Relaxed structures: F-43m InAs(110) on F-43m BAs(110)

2 cells of InAs(110) on 3 of BAs(110), with [001] along [1-1-2]; the film is strained by −3.8% and −3.8% in the plane and +3.3% along its normal. The learned potential PET-MAD placed the film on the substrate, for up to three pairs of terminations. DFT then relaxed up to 6 Å on each side of the interface, with the rest of the substrate held and the rest of the film rigid, and the same atoms of each slab alone.

The interface (64 As, 42 B and 22 In atoms), relaxed in r2SCAN+rVV10:
128
Lattice="3.3803 4.7805 0 -6.7606 4.7805 0 0 0 60.48" pbc="T T F"
As -0.003 1.116 6.99
As -3.384 5.897 6.99
As -0.003 5.897 6.99
B -1.693 2.119 7.517
B -5.073 6.899 7.517
B -1.693 6.899 7.517
As -5.071 3.611 8.832
As -1.69 3.611 8.832
As 1.69 3.611 8.832
B -3.381 4.776 8.817
B -0.001 4.776 8.817
B -3.381 9.556 8.817
As 0.003 1.188 10.518
B -1.688 2.383 10.535
As -3.378 5.969 10.518
As 0.003 5.969 10.518
B -5.068 7.164 10.535
B -1.688 7.164 10.535
B 0 0 12.21
As -5.07 3.585 12.21
As -1.69 3.585 12.21
As 1.69 3.585 12.21
B -3.38 4.78 12.21
B 0 4.78 12.21
As 0 1.195 13.9
B -1.69 2.39 13.9
B 1.69 2.39 13.9
As -3.38 5.976 13.9
As 0 5.976 13.9
B -1.69 7.171 13.9
B 0 0 15.59
As -5.07 3.585 15.59
As -1.69 3.585 15.59
As 1.69 3.585 15.59
B -3.38 4.78 15.59
B 0 4.78 15.59
As 0 1.195 17.281
B -1.69 2.39 17.281
B 1.69 2.39 17.281
As -3.38 5.976 17.281
As 0 5.976 17.281
B -1.69 7.171 17.281
B 0 0 18.971
As -5.07 3.585 18.971
As -1.69 3.585 18.971
As 1.69 3.585 18.971
B -3.38 4.78 18.971
B 0 4.78 18.971
As 0 1.195 20.661
B -1.69 2.39 20.661
B 1.69 2.39 20.661
As -3.38 5.976 20.661
As 0 5.976 20.661
B -1.69 7.171 20.661
B 0 0 22.351
As -5.07 3.585 22.351
As -1.69 3.585 22.351
As 1.69 3.585 22.351
B -3.38 4.78 22.351
B 0 4.78 22.351
As 0 1.195 24.041
B -1.69 2.39 24.041
B 1.69 2.39 24.041
As -3.38 5.976 24.041
As 0 5.976 24.041
B -1.69 7.171 24.041
As -5.075 3.592 25.71
As -1.673 3.589 25.73
As 1.679 3.581 25.735
B -3.386 4.778 25.717
B 0.016 4.78 25.719
B 3.37 4.778 25.76
B -1.682 7.126 27.344
B -1.666 2.413 27.438
B 1.643 2.416 27.439
As -3.419 6 27.374
As 0.036 5.999 27.387
As 0.009 1.156 27.504
B -3.432 4.807 29.025
As -1.608 8.264 29.022
As -1.696 3.739 29.052
B -0.038 4.917 29.13
As 1.64 3.532 29.217
B -3.403 9.39 29.223
As -0.751 6.414 30.634
In -4.155 6.109 30.759
As 0.066 0.644 31.124
In -1.677 2.533 31.306
In 2.364 4.017 33.077
As -0.297 3.86 33.17
As -3.664 6.339 33.311
In -1.121 6.285 33.384
As -0.412 0.362 35.404
As -3.63 2.821 35.462
In -1.04 2.861 35.456
In -4.6 5.224 35.489
As -0.308 3.982 37.672
In 2.274 4.048 37.671
As -3.688 6.373 37.672
In -1.106 6.438 37.671
As -0.308 0.397 39.895
As -3.688 2.787 39.895
In -1.106 2.853 39.894
In -4.487 5.243 39.894
As -0.308 3.982 42.117
In 2.274 4.048 42.117
As -3.688 6.373 42.117
In -1.106 6.438 42.117
As -0.308 0.397 44.34
As -3.688 2.787 44.34
In -1.106 2.853 44.34
In -4.487 5.243 44.34
As -0.308 3.982 46.563
In 2.274 4.048 46.562
As -3.688 6.373 46.563
In -1.106 6.438 46.562
In -1.124 2.828 48.741
In -4.504 5.218 48.741
As -0.33 0.366 48.813
As -3.71 2.756 48.813
As -0.31 3.982 50.951
As -3.69 6.372 50.951
In 2.276 4.055 51.1
In -1.104 6.445 51.1
In -1.379 2.482 52.754
In -4.759 4.872 52.754
As 2.921 4.976 53.511
As -0.459 7.367 53.511

The strained slab of F-43m InAs(110) alone (22 As and 22 In atoms), relaxed in r2SCAN+rVV10:
44
Lattice="3.3803 4.7805 0 -6.7606 4.7805 0 0 0 35.84" pbc="T T F"
As 2.929 4.972 6.526
As -0.452 7.362 6.526
In -1.373 2.477 7.281
In -4.753 4.867 7.28
In 2.283 4.053 8.935
In -1.097 6.444 8.936
As -0.305 3.98 9.084
As -3.685 6.369 9.084
As -0.33 0.366 11.226
As -3.71 2.756 11.227
In -1.123 2.829 11.292
In -4.503 5.219 11.292
As -0.312 3.983 13.475
In 2.269 4.048 13.475
As -3.693 6.373 13.475
In -1.111 6.438 13.475
As -0.312 0.397 15.698
As -3.693 2.788 15.698
In -1.111 2.853 15.697
In -4.491 5.243 15.697
As -0.312 3.983 17.921
In 2.269 4.048 17.92
As -3.693 6.373 17.921
In -1.111 6.438 17.92
As -0.312 0.397 20.143
As -3.693 2.788 20.143
In -1.111 2.853 20.143
In -4.491 5.243 20.143
As -0.312 3.983 22.366
In 2.269 4.048 22.366
As -3.693 6.373 22.366
In -1.111 6.438 22.366
In -1.129 2.828 24.544
In -4.509 5.218 24.544
As -0.334 0.366 24.616
As -3.715 2.756 24.616
As -0.315 3.982 26.754
As -3.695 6.372 26.754
In 2.271 4.055 26.903
In -1.109 6.445 26.903
In -1.384 2.482 28.557
In -4.764 4.873 28.557
As 2.917 4.977 29.314
As -0.464 7.367 29.314
